Relaxed point defects in Sb2SiTe4 (R-3m)

Each is one defect in a periodic cell, named by the atoms that it adds and removes. Nearby atoms may have rearranged, and its site needn't be the most stable one. Unless it was free, the lattice is the bulk crystal's, which may come from another functional.

One Sb vacancy (Sb13Si7Te28, charge -3), relaxed in r2SCAN+rVV10:
48
Lattice="-10.5496 3.6545 0 -2.1099 10.9634 0 0 -4.8726 -13.7574" pbc="T T T"
Si -2.132 -1.247 -13.754
Si -6.337 6.105 -13.754
Si -6.237 -1.103 -13.652
Si -8.552 2.473 -13.668
Si -10.56 6.112 -13.711
Si -12.597 9.618 -13.703
Te -8.423 0.009 -12.195
Te -4.178 0.04 -12.151
Te -6.332 3.649 -12.178
Te -2.082 3.637 -12.181
Te -10.576 3.662 -12.154
Te -8.433 7.308 -12.165
Te -4.203 7.31 -12.168
Sb -10.648 1.272 -10.035
Sb -6.292 1.277 -10.012
Sb -4.264 4.778 -10.007
Sb -8.564 4.929 -10.014
Sb -10.582 8.481 -10.049
Sb -6.252 8.567 -10.021
Te -2.085 -1.16 -8.404
Te -4.16 2.401 -8.42
Te -10.616 6.076 -8.432
Te -8.45 2.45 -8.293
Te -6.323 6.107 -8.316
Te -2.097 6.061 -8.321
Te -8.404 9.754 -8.326
Te -4.232 0.013 -5.503
Te -10.582 3.65 -5.463
Te -2.121 3.649 -5.463
Te -6.363 3.658 -5.456
Te -8.447 7.311 -5.462
Te -10.567 10.965 -5.464
Te -4.245 7.271 -5.438
Sb -6.3 1.195 -3.695
Sb -2.079 1.247 -3.687
Sb -8.418 4.852 -3.692
Sb -6.304 8.532 -3.69
Sb -4.213 4.899 -3.648
Sb -10.517 8.494 -3.644
Sb -2.061 8.521 -3.641
Te -10.569 6.11 -1.668
Te -6.309 6.101 -1.656
Te -8.431 2.432 -1.648
Te -4.217 2.428 -1.623
Te -2.102 6.095 -1.637
Te -8.436 9.75 -1.649
Te -4.223 9.733 -1.646
Si -4.263 7.304 -0.038

One Si vacancy (Sb14Si6Te28, charge -2), relaxed in r2SCAN+rVV10:
48
Lattice="-10.5496 3.6545 0 -2.1099 10.9634 0 0 -4.8726 -13.7574" pbc="T T T"
Si -6.379 -1.224 -13.743
Te -8.441 -0.003 -12.17
Te -4.215 -0.015 -12.161
Te -10.543 3.637 -12.159
Te -6.328 3.664 -12.17
Te -8.441 7.31 -12.152
Te -4.219 7.31 -12.164
Te -2.121 3.627 -12.146
Sb -6.401 1.166 -10.196
Sb -6.268 8.516 -10.174
Sb -2.141 1.295 -10.141
Sb -8.446 4.879 -10.102
Sb -4.247 4.866 -10.125
Sb -10.538 8.558 -10.069
Sb -10.587 1.246 -10.042
Te -8.42 9.756 -8.354
Te -2.072 -1.227 -8.303
Te -8.399 2.448 -8.339
Te -4.187 2.463 -8.348
Te -10.512 6.117 -8.341
Te -6.289 6.092 -8.347
Te -2.093 6.089 -8.322
Te -10.58 10.969 -5.46
Te -4.232 -0.015 -5.408
Te -6.361 3.65 -5.418
Te -2.135 3.624 -5.428
Te -10.556 3.654 -5.44
Te -8.463 7.277 -5.414
Te -4.254 7.294 -5.427
Sb -2.114 1.183 -3.691
Sb -4.206 4.859 -3.674
Sb -2.07 8.496 -3.721
Sb -6.386 1.224 -3.593
Sb -8.406 4.872 -3.635
Sb -10.509 8.444 -3.629
Sb -6.254 8.575 -3.568
Te -8.433 2.43 -1.601
Te -4.211 2.431 -1.616
Te -10.53 6.113 -1.621
Te -6.326 6.077 -1.593
Te -2.112 6.104 -1.605
Te -4.211 9.743 -1.599
Te -8.435 9.757 -1.607
Si -2.082 3.601 -0.003
Si -8.472 7.296 -0.005
Si -4.174 7.314 -0.004
Si -10.582 11.007 -0.002
Si -6.283 10.969 -0.023

One Te vacancy (Sb14Si7Te27, charge +2), loosely relaxed in r2SCAN+rVV10:
48
Lattice="-10.5496 3.6545 0 -2.1099 10.9634 0 0 -4.8726 -13.7574" pbc="T T T"
Si -4.176 2.385 -13.754
Si -2.168 -1.257 -13.746
Si -12.645 9.747 -13.721
Te -8.411 0.022 -12.177
Te -2.123 3.647 -12.171
Te -4.238 7.334 -12.15
Te -4.21 -0.008 -12.132
Te -10.533 3.579 -12.067
Te -6.303 3.682 -12.064
Te -8.507 7.335 -12.009
Sb -10.557 1.357 -10.195
Sb -4.37 4.835 -10.188
Sb -10.46 8.488 -10.183
Sb -6.371 1.183 -10.004
Sb -2.168 1.273 -10.022
Sb -8.463 4.884 -10.013
Sb -6.303 8.545 -10.034
Te -2.051 -1.187 -8.318
Te -8.446 2.401 -8.28
Te -4.224 2.454 -8.298
Te -10.542 6.125 -8.319
Te -6.287 6.095 -8.307
Te -8.428 9.707 -8.299
Te -4.261 -0.005 -5.467
Te -10.561 3.666 -5.457
Te -8.47 7.309 -5.464
Te -4.218 7.28 -5.461
Te -6.35 3.633 -5.449
Te -2.11 3.651 -5.411
Te -10.608 10.902 -5.444
Sb -8.419 4.889 -3.756
Sb -6.31 1.192 -3.688
Sb -2.096 1.205 -3.706
Sb -4.211 4.856 -3.698
Sb -6.304 8.542 -3.718
Sb -2.065 8.492 -3.733
Sb -10.513 8.506 -3.647
Te -4.221 2.42 -1.608
Te -8.457 2.454 -1.589
Te -10.559 6.078 -1.589
Te -6.33 6.093 -1.595
Te -2.101 6.101 -1.595
Te -8.445 9.748 -1.583
Te -4.24 9.723 -1.592
Si -8.512 7.251 -0.086
Si -6.2 10.927 -0.11
Si -10.634 11.108 -0.094
Si -6.318 3.764 -0.016

One Te vacancy (Sb14Si7Te27, charge -2), relaxed in r2SCAN+rVV10:
48
Lattice="-10.5496 3.6545 0 -2.1099 10.9634 0 0 -4.8726 -13.7574" pbc="T T T"
Si -6.217 -1.29 -13.754
Si -8.377 2.5 -13.706
Si -4.187 2.46 -13.739
Si -6.369 6.16 -13.638
Te -8.491 -0.008 -12.175
Te -4.215 -0.032 -12.18
Te -2.132 3.61 -12.175
Te -10.503 3.692 -12.199
Te -6.342 3.674 -12.197
Te -8.438 7.325 -12.154
Te -4.246 7.318 -12.197
Sb -6.328 1.179 -10.125
Sb -3.98 4.862 -10.08
Sb -10.397 1.077 -10.004
Sb -8.446 4.957 -9.999
Sb -6.373 8.544 -9.965
Sb -2.05 1.159 -9.944
Sb -11.54 9.241 -9.755
Te -4.171 2.471 -8.378
Te -8.471 9.794 -8.387
Te -8.382 2.411 -8.34
Te -10.568 6.093 -8.298
Te -6.269 6.08 -8.276
Te -2.084 -1.315 -8.229
Te -4.241 0.001 -5.484
Te -10.557 3.608 -5.496
Te -6.357 3.652 -5.457
Te -2.136 3.66 -5.47
Te -4.198 7.248 -5.518
Te -8.468 7.292 -5.485
Te -10.613 10.914 -5.468
Sb -6.293 8.455 -3.776
Sb -6.284 1.209 -3.683
Sb -2.055 1.167 -3.74
Sb -4.149 4.877 -3.676
Sb -10.509 8.522 -3.669
Sb -2.054 8.54 -3.66
Sb -8.37 4.821 -3.632
Te -8.443 2.431 -1.662
Te -4.227 2.416 -1.653
Te -6.339 6.098 -1.673
Te -8.453 9.73 -1.66
Te -10.567 6.058 -1.621
Te -2.107 6.075 -1.646
Te -4.22 9.73 -1.633
Si -2.235 10.936 -0.062
Si -2.041 3.625 -0.018
Si -10.452 10.851 -0.028

One Te vacancy (Sb14Si7Te27, charge -4), relaxed in r2SCAN+rVV10:
48
Lattice="-10.5496 3.6545 0 -2.1099 10.9634 0 0 -4.8726 -13.7574" pbc="T T T"
Te -8.477 -0.032 -12.156
Te -4.255 -0.022 -12.185
Te -2.15 3.637 -12.185
Te -8.483 7.296 -12.164
Te -4.254 7.308 -12.163
Te -10.607 3.627 -12.148
Te -6.354 3.617 -12.128
Sb -6.404 1.22 -10.167
Sb -8.489 4.858 -10.171
Sb -6.429 8.497 -10.179
Sb -10.623 1.193 -10.136
Sb -2.154 1.172 -10.14
Sb -4.312 4.835 -10.149
Sb -10.636 8.504 -10.093
Te -2.119 -1.207 -8.361
Te -8.466 2.418 -8.365
Te -4.248 2.423 -8.334
Te -2.131 6.049 -8.306
Te -10.547 6.063 -8.341
Te -6.327 6.078 -8.342
Te -8.448 9.716 -8.33
Te -4.28 0.005 -5.511
Te -10.583 3.618 -5.496
Te -8.454 7.286 -5.531
Te -6.31 3.637 -5.369
Te -2.215 3.663 -5.404
Te -4.277 7.226 -5.405
Te -10.644 10.921 -5.436
Sb -6.353 1.234 -3.757
Sb -2.09 1.266 -3.833
Sb -8.389 4.8 -3.839
Sb -6.299 8.434 -3.809
Sb -2.253 8.364 -3.679
Sb -10.721 8.465 -3.717
Sb -2.179 6.023 -1.68
Te -6.348 6.059 -1.657
Te -8.479 2.414 -1.647
Te -4.277 2.435 -1.62
Te -10.594 6.067 -1.623
Te -8.5 9.717 -1.608
Te -4.274 9.711 -1.643
Si -10.72 10.805 -0.213
Si -6.344 3.617 -0.103
Si -2.122 3.683 -0.079
Si -8.366 7.24 -0.123
Si -4.17 7.251 -0.144
Si -2.159 10.9 -0.054
Si -6.457 11.073 -0.084

One Te vacancy (Sb14Si7Te27, charge -3, atomic moments summing to 0.5 μB), relaxed in r2SCAN+rVV10:
48
Lattice="-10.5496 3.6545 0 -2.1099 10.9634 0 0 -4.8726 -13.7574" pbc="T T T"
Si -6.336 -1.21 -13.747
Si -8.275 2.278 -13.737
Si -4.086 2.533 -13.685
Si -6.339 6.111 -13.718
Te -8.381 -0.052 -12.216
Te -4.18 -0.025 -12.208
Te -10.507 3.619 -12.202
Te -6.256 3.64 -12.246
Te -2.018 3.66 -12.184
Te -8.402 7.278 -12.216
Te -4.177 7.277 -12.223
Sb -6.338 1.158 -10.113
Sb -2.008 1.232 -10.111
Sb -8.515 4.935 -10.11
Sb -6.454 8.557 -10.087
Sb -10.573 1.049 -9.875
Sb -4.111 4.938 -9.864
Te -10.51 6.193 -8.515
Te -8.49 9.72 -8.479
Te -2.086 -1.205 -8.356
Te -8.399 2.412 -8.37
Te -4.174 2.397 -8.36
Te -6.346 6.091 -8.304
Sb -2.082 6.058 -8.04
Te -4.137 7.249 -5.666
Te -2.074 3.614 -5.575
Te -4.175 -0.04 -5.482
Te -10.517 3.608 -5.483
Te -6.308 3.618 -5.506
Te -8.419 7.278 -5.51
Te -10.488 10.937 -5.513
Sb -4.12 4.82 -3.813
Sb -6.286 8.478 -3.76
Sb -6.227 1.159 -3.658
Sb -2.027 1.179 -3.696
Sb -8.345 4.821 -3.659
Sb -10.465 8.53 -3.732
Sb -2.045 8.515 -3.73
Te -8.393 2.404 -1.694
Te -4.168 2.43 -1.71
Te -10.509 6.039 -1.674
Te -2.061 6.05 -1.679
Te -6.283 6.056 -1.682
Te -8.384 9.707 -1.745
Te -4.139 9.714 -1.702
Si -0.012 -0.024 -0.094
Si -2.065 3.609 -0.016
Si -10.6 10.868 -0.017

One interstitial Sb atom (Sb15Si7Te28, charge +1), loosely relaxed in r2SCAN+rVV10:
50
Lattice="-10.5496 3.6545 0 -2.1099 10.9634 0 0 -4.8726 -13.7574" pbc="T T T"
Si -0.049 -4.747 -13.747
Si -6.312 -1.192 -13.75
Si -10.516 6.12 -13.692
Te -8.451 0.04 -12.19
Te -4.174 0.131 -12.238
Te -10.534 3.653 -12.156
Te -6.319 3.72 -12.19
Te -2.086 3.757 -12.188
Te -4.231 7.333 -12.191
Te -8.414 7.331 -12.09
Sb -6.365 1.356 -10.248
Sb -2.049 1.413 -10.21
Sb -10.579 8.585 -10.151
Sb -10.558 1.195 -10.088
Sb -8.512 4.857 -10.115
Sb -4.183 4.897 -10.136
Sb -6.26 8.785 -10.133
Te -8.436 9.949 -8.46
Te -1.96 -0.969 -8.427
Te -8.471 2.333 -8.375
Te -4.129 2.432 -8.423
Te -2.117 6.085 -8.302
Te -10.477 6.178 -8.348
Te -6.323 5.269 -8.082
Sb -6.395 7.914 -7.375
Te -2.16 3.683 -5.454
Te -4.252 0.037 -5.391
Te -10.549 3.638 -5.395
Te -10.556 10.967 -5.419
Te -6.384 3.518 -5.259
Te -8.573 7.248 -5.288
Te -4.188 7.266 -5.347
Sb -2.072 1.218 -3.702
Sb -10.645 8.586 -3.67
Sb -8.459 4.797 -3.554
Sb -4.205 4.811 -3.595
Sb -2.04 8.542 -3.607
Sb -6.334 8.558 -3.561
Sb -6.331 1.169 -3.538
Te -8.424 2.417 -1.563
Te -4.237 2.428 -1.566
Te -10.56 6.123 -1.595
Te -6.34 6.098 -1.581
Te -2.125 6.1 -1.555
Te -4.213 9.816 -1.639
Te -8.461 9.702 -1.547
Si -2.083 3.7 -0.006
Si -8.469 7.325 -0.03
Si -4.263 7.351 -0.043
Si -6.318 10.997 -0.001

One interstitial Sb atom (Sb15Si7Te28, charge +3), loosely relaxed in r2SCAN+rVV10:
50
Lattice="-10.5496 3.6545 0 -2.1099 10.9634 0 0 -4.8726 -13.7574" pbc="T T T"
Si -10.682 5.972 -13.752
Si -6.288 -1.296 -13.729
Si -8.467 2.478 -13.745
Te -8.402 0.012 -12.178
Te -4.217 0.005 -12.186
Te -10.567 3.639 -12.179
Te -6.304 3.708 -12.179
Te -2.107 3.667 -12.165
Te -8.44 7.295 -12.182
Te -4.203 7.314 -12.187
Sb -6.342 8.573 -10.41
Sb -6.306 1.35 -10.168
Sb -10.49 1.129 -10.106
Sb -2.122 1.323 -10.147
Sb -8.553 4.855 -10.062
Sb -4.191 4.884 -10.133
Sb -10.579 8.504 -10.124
Te -2.011 -1.17 -8.451
Te -4.162 2.482 -8.364
Te -6.334 5.927 -8.364
Te -8.461 9.887 -8.45
Te -8.421 2.419 -8.344
Te -10.539 6.123 -8.32
Te -2.066 6.066 -8.339
Sb -6.328 8.528 -6.88
Te -4.212 0.165 -5.4
Te -10.558 3.627 -5.438
Te -6.387 3.613 -5.402
Te -2.123 3.677 -5.416
Te -10.59 10.987 -5.419
Te -4.194 7.173 -5.309
Te -8.541 7.27 -5.312
Sb -1.998 1.241 -3.703
Sb -10.61 8.621 -3.653
Sb -6.357 1.211 -3.63
Sb -4.243 4.742 -3.597
Sb -8.425 4.777 -3.621
Sb -2.079 8.552 -3.642
Sb -6.324 8.49 -3.35
Te -8.445 2.43 -1.602
Te -4.245 2.386 -1.586
Te -10.528 6.111 -1.588
Te -6.332 6.086 -1.582
Te -2.148 6.082 -1.585
Te -8.456 9.744 -1.575
Te -4.219 9.762 -1.583
Si -2.081 3.616 -0.018
Si -10.42 3.781 -0.013
Si -4.266 7.39 -0.038
Si -6.33 10.964 -0.005

One interstitial Sb atom (Sb15Si7Te28, charge +5), loosely relaxed in r2SCAN+rVV10:
50
Lattice="-10.5496 3.6545 0 -2.1099 10.9634 0 0 -4.8726 -13.7574" pbc="T T T"
Si -8.308 2.38 -13.722
Si -4.303 2.519 -13.723
Si -2.112 5.96 -13.715
Si -10.439 6.242 -13.694
Sb -3.05 -1.806 -13.165
Te -8.511 -0.011 -12.137
Te -6.385 3.621 -12.106
Te -2.122 3.603 -12.129
Te -10.441 3.747 -12.125
Te -8.444 7.325 -12.122
Te -4.521 0.265 -12.015
Te -4.131 6.839 -11.968
Sb -10.643 8.491 -10.07
Sb -10.671 1.149 -10.01
Sb -2.209 1.162 -10
Sb -6.566 1.184 -9.875
Sb -8.467 4.948 -9.918
Sb -4.301 4.68 -9.812
Sb -6.407 8.487 -9.837
Te -10.618 6.117 -8.286
Te -2.143 6.064 -8.267
Te -2.135 -1.274 -8.23
Te -4.255 2.256 -8.157
Te -8.577 2.499 -8.205
Te -6.341 6.055 -8.153
Te -8.488 9.692 -8.233
Te -10.627 10.962 -5.592
Te -4.253 -0.075 -5.473
Te -6.33 3.588 -5.491
Te -2.162 3.648 -5.469
Te -10.604 3.733 -5.514
Te -8.473 7.309 -5.504
Te -4.251 7.275 -5.48
Sb -10.554 8.513 -3.87
Sb -2.124 8.631 -3.879
Sb -6.416 1.1 -3.804
Sb -8.326 4.877 -3.818
Sb -2.15 1.195 -3.689
Sb -4.192 4.856 -3.712
Sb -6.319 8.499 -3.685
Te -4.445 2.308 -1.703
Te -8.464 2.433 -1.653
Te -10.479 6.041 -1.684
Te -2.164 6.256 -1.674
Te -6.352 6.059 -1.599
Te -8.479 9.686 -1.627
Te -4.242 9.743 -1.635
Si -1.126 4.277 -0.486
Si -6.579 3.669 -0.045
Si -6.502 10.748 -0.046

One interstitial Sb atom (Sb15Si7Te28, charge -1), loosely relaxed in r2SCAN+rVV10:
50
Lattice="-10.5496 3.6545 0 -2.1099 10.9634 0 0 -4.8726 -13.7574" pbc="T T T"
Si -10.54 6.11 -13.75
Si -0.09 -4.813 -13.727
Si -6.323 6.111 -13.724
Te -4.278 0.111 -12.306
Te -8.472 0.018 -12.177
Te -10.575 3.628 -12.236
Te -2.074 3.607 -12.196
Te -6.334 3.756 -12.176
Te -8.434 7.324 -12.224
Te -4.232 7.33 -12.144
Sb -2.136 1.132 -10.192
Sb -6.396 1.354 -10.184
Sb -4.094 4.853 -10.19
Sb -10.558 8.585 -10.228
Sb -10.531 1.269 -10.082
Sb -8.532 5.035 -10.079
Sb -6.376 8.677 -10.133
Te -4.122 2.3 -8.478
Te -10.724 6.082 -8.429
Te -1.954 6.126 -8.428
Te -8.439 9.93 -8.433
Te -2.103 -1.241 -8.321
Te -8.398 2.537 -8.34
Sb -7.341 6.862 -8.178
Te -5.379 5.111 -7.652
Te -10.633 3.702 -5.48
Te -4.344 0.017 -5.42
Te -2.208 3.688 -5.415
Te -4.252 7.38 -5.396
Te -10.617 10.97 -5.397
Te -6.506 3.48 -5.218
Te -8.612 7.336 -5.246
Sb -2.17 1.236 -3.725
Sb -2.165 8.607 -3.691
Sb -4.274 4.876 -3.596
Sb -10.651 8.579 -3.565
Sb -6.348 8.589 -3.634
Sb -6.43 1.168 -3.505
Sb -8.52 4.854 -3.541
Te -8.468 2.41 -1.562
Te -4.249 2.476 -1.621
Te -10.626 6.11 -1.609
Te -6.412 6.13 -1.632
Te -2.216 6.131 -1.599
Te -4.243 9.812 -1.61
Te -8.482 9.682 -1.545
Si -6.368 3.693 -0.067
Si -4.314 7.337 -0.055
Si -2.159 3.743 -0.033
Si -8.54 7.359 -0.03

One interstitial Sb atom (Sb15Si7Te28, charge -3), loosely relaxed in r2SCAN+rVV10:
50
Lattice="-10.5496 3.6545 0 -2.1099 10.9634 0 0 -4.8726 -13.7574" pbc="T T T"
Si -10.465 6.097 -13.756
Si -4.189 2.383 -13.749
Te -6.188 3.744 -12.395
Te -8.458 0.124 -12.304
Te -8.378 7.343 -12.329
Te -4.262 0.044 -12.247
Te -1.957 3.559 -12.161
Te -10.463 3.669 -12.19
Te -4.218 7.357 -12.228
Sb -6.365 1.467 -10.344
Sb -4.029 4.869 -10.282
Sb -2.148 1.076 -10.084
Sb -10.622 1.236 -10.078
Sb -8.172 4.858 -10.131
Sb -10.459 8.726 -10.109
Sb -6.641 8.529 -9.87
Te -4.197 2.473 -8.577
Te -6.338 -0.703 -8.468
Te -8.475 2.432 -8.383
Sb -8.868 6.971 -8.447
Te -2.295 -1.441 -8.301
Te -5.998 5.504 -8.277
Te -2.007 6.042 -8.345
Te -11.293 5.595 -7.789
Te -4.239 0.056 -5.477
Te -4.246 7.276 -5.462
Te -10.561 10.98 -5.451
Te -10.539 3.502 -5.405
Te -6.363 3.654 -5.371
Te -2.187 3.733 -5.402
Te -8.448 7.358 -5.261
Sb -2.075 1.19 -3.714
Sb -4.172 4.932 -3.66
Sb -6.29 1.25 -3.643
Sb -8.382 4.812 -3.556
Sb -2.045 8.524 -3.619
Sb -10.526 8.598 -3.606
Sb -6.292 8.551 -3.601
Te -8.414 2.413 -1.65
Te -4.182 2.489 -1.661
Te -6.342 6.156 -1.657
Te -8.406 9.778 -1.681
Te -4.143 9.782 -1.659
Te -10.578 6.112 -1.64
Te -2.086 6.062 -1.567
Si -6.289 3.656 -0.059
Si -6.307 11.097 -0.109
Si -0.085 0.099 -0.022
Si -2.012 3.753 -0.019
Si -8.436 7.297 -0.049

One interstitial Sb atom (Sb15Si7Te28, charge +2, atomic moments summing to 0.5 μB), loosely relaxed in r2SCAN+rVV10:
50
Lattice="-10.5496 3.6545 0 -2.1099 10.9634 0 0 -4.8726 -13.7574" pbc="T T T"
Si -10.541 -1.092 -13.753
Si -6.317 -1.197 -13.745
Si -10.542 6.08 -13.716
Si -6.321 6.132 -13.742
Te -8.436 0.026 -12.185
Te -4.185 0.109 -12.204
Te -10.536 3.651 -12.164
Te -6.32 3.725 -12.189
Te -2.093 3.729 -12.181
Te -4.23 7.342 -12.189
Te -8.416 7.335 -12.114
Sb -4.185 -2.182 -10.258
Sb -6.365 1.371 -10.221
Sb -2.05 1.399 -10.185
Sb -10.554 1.195 -10.089
Sb -8.529 4.886 -10.095
Sb -4.181 4.901 -10.147
Sb -10.582 8.593 -10.099
Te -8.452 9.954 -8.456
Te -1.979 -1.019 -8.44
Te -8.476 2.36 -8.378
Te -4.131 2.44 -8.42
Te -2.116 6.089 -8.306
Te -10.482 6.176 -8.318
Te -6.316 5.323 -8.099
Sb -6.36 7.972 -7.324
Te -2.158 3.682 -5.451
Te -4.251 0.005 -5.398
Te -10.541 3.64 -5.417
Te -10.576 10.96 -5.398
Te -6.385 3.509 -5.279
Te -4.213 7.245 -5.327
Te -8.541 7.264 -5.314
Sb -2.069 1.229 -3.747
Sb -6.318 1.153 -3.556
Sb -8.434 4.797 -3.577
Sb -4.22 4.783 -3.589
Sb -10.635 8.597 -3.636
Sb -2.033 8.572 -3.612
Sb -6.334 8.539 -3.527
Te -8.428 2.427 -1.571
Te -4.235 2.413 -1.566
Te -10.566 6.103 -1.59
Te -6.326 6.097 -1.579
Te -2.122 6.104 -1.565
Te -8.466 9.7 -1.551
Te -4.225 9.794 -1.617
Si -2.073 3.679 -0.02
Si -8.476 7.325 -0.014
Si -4.26 7.422 -0.048

One interstitial Sb atom (Sb15Si7Te28, charge +4, atomic moments summing to 0.6 μB), loosely relaxed in r2SCAN+rVV10:
50
Lattice="-10.5496 3.6545 0 -2.1099 10.9634 0 0 -4.8726 -13.7574" pbc="T T T"
Si -8.336 2.385 -13.744
Si -4.284 2.545 -13.733
Si -10.471 6.21 -13.72
Si -12.607 9.643 -13.717
Sb -3.331 -1.931 -13.081
Te -8.482 -0.008 -12.153
Te -6.393 3.637 -12.125
Te -2.099 3.623 -12.145
Te -10.481 3.719 -12.136
Te -8.461 7.302 -12.13
Te -4.455 0.401 -11.974
Te -4.01 6.859 -11.956
Sb -10.616 8.48 -10.073
Sb -10.641 1.156 -9.987
Sb -2.19 1.18 -10.004
Sb -6.523 1.208 -9.853
Sb -4.267 4.701 -9.854
Sb -8.462 4.94 -9.92
Sb -6.403 8.491 -9.849
Te -10.583 6.123 -8.265
Te -2.134 -1.258 -8.232
Te -8.547 2.501 -8.178
Te -6.313 6.059 -8.169
Te -2.124 6.051 -8.247
Te -8.469 9.687 -8.235
Te -4.242 2.277 -8.148
Te -10.645 10.932 -5.594
Te -4.261 -0.084 -5.473
Te -6.342 3.619 -5.498
Te -2.171 3.634 -5.459
Te -10.595 3.721 -5.512
Te -8.465 7.303 -5.47
Te -4.26 7.308 -5.507
Sb -2.134 8.613 -3.902
Sb -6.418 1.107 -3.818
Sb -8.343 4.876 -3.806
Sb -10.559 8.503 -3.838
Sb -2.167 1.194 -3.684
Sb -4.197 4.858 -3.725
Sb -6.305 8.512 -3.672
Te -4.419 2.323 -1.877
Te -10.515 6.082 -1.659
Te -2.128 6.203 -1.653
Te -8.455 2.407 -1.649
Te -6.349 6.073 -1.598
Te -8.472 9.694 -1.649
Te -4.234 9.76 -1.649
Si -1.334 4.151 -0.354
Si -6.475 10.732 -0.083
Si -6.586 3.68 -0.05

One interstitial Si atom (Sb14Si8Te28, charge +2), relaxed in r2SCAN+rVV10:
50
Lattice="-10.5496 3.6545 0 -2.1099 10.9634 0 0 -4.8726 -13.7574" pbc="T T T"
Si -6.428 -1.133 -13.702
Si -8.383 2.531 -13.726
Si -2.131 5.95 -13.709
Si -6.288 6.022 -13.726
Si -10.381 6.173 -13.735
Te -10.284 3.837 -12.183
Te -8.514 0.019 -12.111
Te -4.481 0.156 -12.134
Te -6.326 3.629 -12.126
Te -2.079 3.578 -12.118
Te -4.199 7.001 -12.111
Te -8.365 7.375 -12.141
Si -2.132 -1.213 -11.96
Sb -10.606 8.537 -10.136
Sb -6.474 1.207 -9.984
Sb -4.242 4.773 -9.986
Sb -8.463 4.946 -10.01
Sb -2.167 1.147 -9.893
Sb -10.671 1.247 -9.916
Sb -6.364 8.533 -9.878
Te -10.558 6.112 -8.273
Te -2.079 6.075 -8.308
Te -8.465 9.738 -8.256
Te -4.228 2.35 -8.235
Te -8.483 2.5 -8.241
Te -6.271 6.09 -8.228
Te -2.131 -1.265 -8.059
Te -10.559 3.668 -5.458
Te -10.558 10.971 -5.463
Te -4.258 0.002 -5.447
Te -2.117 3.646 -5.431
Te -6.298 3.669 -5.433
Te -8.445 7.314 -5.445
Te -4.205 7.306 -5.448
Sb -2.065 8.598 -3.752
Sb -6.342 1.173 -3.735
Sb -2.119 1.203 -3.708
Sb -8.329 4.847 -3.743
Sb -4.165 4.903 -3.669
Sb -10.491 8.517 -3.692
Sb -6.282 8.512 -3.689
Te -8.433 2.462 -1.656
Te -6.329 6.119 -1.663
Te -4.197 2.451 -1.586
Te -10.582 6.105 -1.572
Te -2.078 6.076 -1.579
Te -4.207 9.74 -1.614
Te -8.416 9.768 -1.638
Si -2.095 3.666 -0.591
Si -4.299 7.33 -0.01

One interstitial Si atom (Sb14Si8Te28, charge +4), relaxed in r2SCAN+rVV10:
50
Lattice="-10.5496 3.6545 0 -2.1099 10.9634 0 0 -4.8726 -13.7574" pbc="T T T"
Si -8.302 2.388 -13.728
Si -4.272 2.471 -13.742
Si -2.142 6.005 -13.731
Si -10.49 6.229 -13.718
Si -3.064 -1.787 -13.33
Te -8.508 -0.008 -12.127
Te -4.373 -0.027 -12.051
Te -6.359 3.59 -12.107
Te -2.155 3.637 -12.118
Te -10.442 3.72 -12.128
Te -4.322 7.139 -12.066
Te -8.485 7.299 -12.099
Sb -10.641 8.513 -10.068
Sb -10.681 1.185 -10.028
Sb -2.167 1.186 -10.038
Sb -6.544 1.175 -9.932
Sb -4.297 4.724 -9.87
Sb -8.441 4.95 -9.936
Sb -6.439 8.499 -9.899
Te -2.15 -1.249 -8.266
Te -8.538 2.442 -8.253
Te -10.585 6.105 -8.286
Te -2.155 6.078 -8.276
Te -4.238 2.328 -8.228
Te -6.338 6.057 -8.165
Te -8.5 9.722 -8.238
Te -10.624 10.953 -5.56
Te -6.32 3.595 -5.475
Te -2.154 3.634 -5.458
Te -10.618 3.713 -5.494
Te -8.46 7.287 -5.484
Te -4.265 7.272 -5.453
Te -4.275 -0.065 -5.435
Sb -2.123 8.627 -3.85
Sb -6.415 1.092 -3.78
Sb -8.308 4.867 -3.791
Sb -10.53 8.509 -3.826
Sb -2.141 1.198 -3.684
Sb -4.174 4.855 -3.702
Sb -6.324 8.497 -3.651
Te -10.481 6.07 -1.67
Te -2.095 6.211 -1.655
Te -4.412 2.326 -1.589
Te -8.497 2.45 -1.613
Te -6.346 6.05 -1.593
Te -8.482 9.703 -1.625
Te -4.26 9.71 -1.603
Si -1.239 4.176 -0.389
Si -6.551 3.652 0
Si -6.48 10.775 0

One interstitial Si atom (Sb14Si8Te28, charge -2), loosely relaxed in r2SCAN+rVV10:
50
Lattice="-10.5496 3.6545 0 -2.1099 10.9634 0 0 -4.8726 -13.7574" pbc="T T T"
Si -6.258 -1.304 -13.678
Si -2.09 -1.194 -13.673
Si -8.402 2.46 -13.711
Si -6.574 6.135 -13.659
Si -4.203 2.209 -13.559
Si -10.582 6.102 -13.649
Te -4.136 7.288 -12.193
Te -8.357 0.014 -12.063
Te -10.532 3.72 -12.103
Te -2.128 3.707 -12.071
Te -4.165 -0.151 -11.99
Te -8.502 7.315 -11.969
Te -6.358 3.608 -11.917
Sb -10.6 1.2 -10.123
Sb -4.25 4.82 -10.059
Sb -6.404 1.155 -10.021
Sb -2.131 1.26 -10.047
Sb -8.457 4.873 -9.979
Sb -6.293 8.48 -9.966
Sb -10.595 8.56 -10.02
Te -2.037 -1.216 -8.263
Te -8.391 2.433 -8.264
Te -4.157 2.465 -8.253
Te -10.563 6.115 -8.254
Te -2.083 6.219 -8.311
Te -6.278 6.047 -8.199
Te -8.293 9.685 -8.195
Te -2.097 4.009 -5.688
Te -8.446 7.285 -5.673
Te -10.259 11.06 -5.692
Te -10.447 3.757 -5.508
Te -6.239 3.646 -5.401
Te -4.052 -0.085 -5.303
Te -4.217 7.383 -5.275
Sb -10.492 8.696 -4.056
Sb -6.232 1.208 -3.692
Sb -1.992 1.28 -3.699
Sb -8.354 4.909 -3.739
Sb -4.077 4.855 -3.647
Sb -6.42 8.359 -3.643
Sb -1.984 8.652 -3.599
Si -3.085 10.466 -2.146
Te -8.247 2.467 -1.557
Te -10.392 6.329 -1.616
Te -4.157 2.379 -1.536
Te -6.292 5.924 -1.469
Te -2.103 6.196 -1.544
Te -8.557 9.82 -1.504
Te -4.982 9.272 -1.229
Si -10.4 3.974 -0.237
